Relaxed surfaces of ZnInN2 (I-42d)

Miller indices refer to the conventional cell with roughly a = 4.8 Å, c = 9.5 Å. A slab's termination, or an adsorbate's site, needn't be the most stable one. Unless it was free, the lattice is the bulk crystal's, which may come from another functional.

A (213) slab (24 In, 48 N and 24 Zn atoms), relaxed in r2SCAN+rVV10 with the first 36 atoms held:
96
Lattice="5.8357 0 0 -1.9694 20.8877 0 0 0 24.9399" pbc="T T F"
N 3.859 5.286 10.579
N -0.044 15.729 10.579
In 4.887 3.416 10.703
In 0.985 13.86 10.703
N 0.941 6.729 10.972
N 2.874 17.173 10.972
Zn 1.969 5.036 11.145
Zn 3.903 15.48 11.145
N 3.964 8.389 11.269
N 0.062 18.833 11.269
Zn 4.887 6.657 11.587
Zn 0.985 17.1 11.587
N 1.047 10.186 11.759
N 2.98 20.63 11.759
In 1.969 8.277 12.028
In 3.903 18.721 12.028
N 1.926 1.323 12.345
N 3.859 11.767 12.345
In 4.887 9.897 12.47
In 0.985 20.341 12.47
N 4.844 2.766 12.739
N 0.941 13.21 12.739
Zn 0.036 1.073 12.912
Zn 1.969 11.517 12.912
N 2.031 4.426 13.036
N 3.964 14.87 13.036
Zn 2.954 2.694 13.353
Zn -0.948 13.138 13.353
N 4.949 6.223 13.526
N 1.047 16.667 13.526
In 0.036 4.314 13.795
In 1.969 14.758 13.795
N 1.926 7.804 14.112
N 3.859 18.248 14.112
In 2.954 5.934 14.237
In -0.948 16.378 14.237
N 2.292 2.457 7.021
N -1.212 14.597 7.32
N 5.224 4.389 7.515
In 2.596 0.511 7.737
Zn 3.926 3.065 7.713
Zn 0.983 3.483 7.945
Zn -0.36 13.158 7.996
N 1.807 16.269 7.959
N 3.129 7.53 8.196
Zn 2.989 14.886 8.183
In -0.212 16.174 8.398
In 4.193 5.848 8.55
N -1.119 18.053 8.474
N 1.708 19.873 8.721
In 2.666 17.961 8.885
In 1.258 7.522 9.001
N -0.036 9.112 8.951
N 1.002 0.275 9.208
Zn 3.948 8.972 9.329
N 3.941 1.937 9.399
N 2.854 10.531 9.41
Zn -0.149 19.342 9.438
N 0.067 12.273 9.533
Zn 4.952 0.188 9.778
Zn 0.977 10.55 9.781
N 1.044 3.699 9.918
N 2.992 14.109 9.973
In 1.964 1.832 10.347
In 3.858 12.171 10.26
Zn 0.025 7.562 14.632
N 4.867 9.27 14.565
N 0.925 19.701 14.562
Zn 1.999 18.035 14.701
Zn 2.965 9.286 14.757
Zn -0.977 19.702 14.82
N 2.037 10.965 14.935
N 0.104 0.497 14.99
In 3.919 0.396 15.393
N 3.043 2.277 15.5
In 0.034 10.828 15.515
N -0.867 12.694 15.473
In 1.018 2.131 15.845
In 2.944 12.6 15.842
N -0.009 3.922 16
N 1.944 14.406 16.02
Zn 3.922 3.823 16.222
Zn 0.037 14.2 16.203
N 2.914 5.461 16.407
N -1.009 15.836 16.422
Zn 0.989 5.434 16.631
N 0.076 7.143 16.748
Zn 2.922 15.975 16.654
N 2.211 17.77 16.783
In 0.313 17.244 17.04
In 3.89 7.19 17.103
In 1.392 8.7 17.283
N 2.739 20.582 18.263
N 3.589 11.707 18.725
N 3.508 20.234 18.958
N 4.319 11.214 19.375

A (213) slab (12 In, 24 N and 12 Zn atoms), relaxed in r2SCAN+rVV10 with the first 19 atoms held:
48
Lattice="5.8357 0 0 1.9331 10.4439 0 0 0 24.6709" pbc="T T F"
N 5.792 9.248 10.31
In 6.82 7.379 10.434
N 0.941 0.248 10.703
Zn 3.903 8.999 10.876
N 3.964 1.908 11
Zn 4.887 0.176 11.318
N 1.047 3.705 11.49
In 1.969 1.796 11.759
N 3.859 5.286 12.076
In 4.887 3.416 12.201
N 6.777 6.729 12.47
Zn 1.969 5.036 12.643
N 3.964 8.389 12.767
Zn 4.887 6.657 13.084
N 6.882 10.186 13.257
In 1.969 8.277 13.526
N 1.926 1.323 13.843
In 4.887 9.897 13.968
N 4.844 2.766 14.237
N 4.689 8.101 7.028
Zn 5.526 6.656 7.698
N 1.865 9.725 7.66
Zn 3.049 8.347 7.886
In 5.686 9.678 8.112
N 2.853 1.107 8.201
In 0.82 0.927 8.631
N 5.649 2.75 8.78
Zn 3.793 2.491 9.095
N 2.801 4.126 9.166
N 5.907 5.81 9.265
Zn 0.951 4.063 9.531
N 2.992 7.64 9.701
In 3.875 5.715 9.994
Zn 5.861 1.076 14.367
Zn 2.953 2.802 14.49
N 2.008 4.465 14.641
In 5.841 4.325 15.246
N 4.964 6.212 15.203
In 2.934 6.084 15.552
N 1.907 7.868 15.723
Zn 5.834 7.771 15.935
N 4.827 9.406 16.131
Zn 2.899 9.389 16.353
N 5.88 0.649 16.469
In 3.851 0.706 16.837
In 1.34 2.224 17.019
N 3.507 5.235 18.428
N 4.219 4.783 19.125

A (112) slab (8 In, 16 N and 8 Zn atoms), relaxed in r2SCAN+rVV10 with the first 16 atoms held:
32
Lattice="5.8357 0 0 0 6.7175 0 0 0 23.3415" pbc="T T F"
N 3.964 3.267 9.917
N 1.047 5.13 9.917
N 3.859 0.092 10.066
N 0.941 1.588 10.066
Zn 1.969 0 10.678
Zn 4.887 1.679 10.678
In 1.969 3.359 10.678
In 4.887 5.038 10.678
N 4.949 1.771 12.663
N 2.031 6.626 12.663
N 1.926 3.45 12.813
N 4.844 4.946 12.813
In 0.036 0 13.425
In 2.954 1.679 13.425
Zn 0.036 3.359 13.425
Zn 2.954 5.038 13.425
N 2.958 1.785 7.402
N 0.04 6.611 7.402
N 5.728 3.489 7.606
N 2.81 4.908 7.606
In 0.94 1.703 7.88
Zn 3.869 3.363 7.931
Zn 0.951 5.034 7.931
In 3.858 6.693 7.88
N 0.123 3.285 15.579
N 3.04 5.112 15.579
N 0 0.083 15.658
N 2.918 1.596 15.658
Zn 3.955 0.024 15.901
Zn 1.037 1.656 15.901
In 3.958 3.328 15.981
In 1.04 5.068 15.981

A (105) slab (24 In, 48 N and 24 Zn atoms), relaxed in r2SCAN+rVV10:
96
Lattice="4.75 0 0 0 25.5959 0 0 0 24.9672" pbc="T T F"
N 4.588 2.167 5.127
N 0.301 1.243 5.498
N 4.171 7.405 5.711
N 0.158 7.488 6.516
N 1.527 20.301 6.488
N 1.451 21.315 6.897
Zn 4.736 25.161 7.144
In 2.151 4.692 7.334
In 4.596 16.927 7.761
Zn 2.222 13.695 7.875
N 1.024 15.051 8.004
In 2.724 23.916 7.973
In 4.406 10.924 8.104
N 1.141 25.177 8.597
N 3.359 12.613 8.813
N 3.424 5.097 8.967
Zn 4.658 3.769 9.137
Zn 2.214 16.21 9.116
N 1.057 17.745 9.372
In 2.193 1.102 9.615
Zn 2.251 9.21 9.622
N 3.561 23.053 9.644
N 1.051 10.568 9.654
In 4.689 14.081 9.683
Zn 0.023 21.723 9.779
N 1.251 2.896 9.972
In 4.484 6.597 10.04
In 2.259 19.157 10.238
N 3.578 15.76 10.355
Zn 0.011 24.607 10.403
Zn 2.284 12.013 10.521
N 3.427 8.246 10.594
Zn 2.311 4.433 10.837
N 1.22 20.86 10.801
N 3.637 0.536 10.95
Zn 4.747 17.194 11.112
N 1.242 6.006 11.338
N 1.132 13.421 11.275
In 4.686 9.817 11.408
In 2.427 22.5 11.448
In 4.735 2.201 11.717
N 3.7 18.783 11.7
N 1.227 24.167 11.895
N 3.464 11.417 12.01
In 2.351 15.02 11.973
Zn 2.266 7.52 12.226
N 3.474 3.79 12.281
Zn 0.015 20.317 12.414
Zn 2.39 0.065 12.553
Zn 4.641 12.861 12.741
N 1.099 16.592 12.686
In 4.726 5.362 12.994
N 1.089 8.964 12.957
N 3.602 21.81 13.072
In 2.36 18.18 13.25
N 1.325 1.599 13.267
In 0.052 23.477 13.52
In 2.311 10.564 13.559
N 3.617 14.375 13.63
N 3.507 6.961 13.692
Zn 2.372 3.187 13.856
N 1.262 19.846 14.018
Zn 4.686 15.949 14.13
N 3.594 25.118 14.166
Zn 4.658 8.369 14.446
N 1.052 12.135 14.373
N 1.203 4.621 14.612
Zn 2.386 21.37 14.564
In 4.634 1.224 14.729
In 2.109 13.785 14.927
N 3.626 17.486 14.995
Zn 2.398 24.254 15.188
In 2.314 6.3 15.285
N 3.426 9.813 15.313
Zn 4.626 11.171 15.346
N 1.186 22.924 15.324
In 4.568 19.28 15.352
N 3.432 2.637 15.595
Zn 2.283 16.613 15.83
Zn 4.589 4.171 15.851
N 1.049 15.284 16
N 0.984 7.768 16.155
N 3.516 20.8 16.37
In 2.031 9.458 16.863
N 3.399 5.33 16.964
In 0.349 22.062 16.995
Zn 4.597 6.687 17.092
In 2.221 3.454 17.207
In 4.526 15.689 17.633
Zn 2.361 20.816 17.824
N 3.826 24.663 18.07
N 3.902 0.081 18.479
N 2.533 12.893 18.451
N 1.796 12.977 19.256
N 2.676 19.139 19.47
N 2.213 18.214 19.84
